Relaxed structures: P63/mmc Re(10-10) on P63/mmc ZrNi3(0001)

2 cells of Re(10-10) on 1 of ZrNi3(0001), with [1-213] along [11-20]; the film is strained by +2.2% and −4.6% in the plane and +1.1% along its normal. The learned potential PET-MAD placed the film on the substrate, for up to three pairs of terminations. DFT then relaxed up to 6 Å on each side of the interface, with the rest of the substrate held and the rest of the film rigid, and the same atoms of each slab alone.

The strained slab of P63/mmc Re(10-10) alone (Re20), relaxed in r2SCAN+rVV10:
20
Lattice="5.2483 0 0 -2.6241 4.5451 0 0 0 24" pbc="T T F"
Re 4.591 0.375 6.869
Re 0.655 2.647 6.869
Re 1.968 0.377 7.552
Re 3.28 2.649 7.552
Re -0.001 1.513 9.14
Re 1.311 3.785 9.14
Re 2.624 1.513 9.981
Re -1.313 3.785 9.981
Re 4.591 0.377 11.585
Re 0.655 2.65 11.585
Re 1.968 0.375 12.401
Re 3.28 2.648 12.401
Re -0.003 1.515 14.011
Re 1.309 3.787 14.011
Re 2.624 1.513 14.826
Re -1.312 3.786 14.826
Re 4.593 0.382 16.425
Re 0.657 2.654 16.425
Re 1.963 0.376 17.102
Re 3.275 2.649 17.102
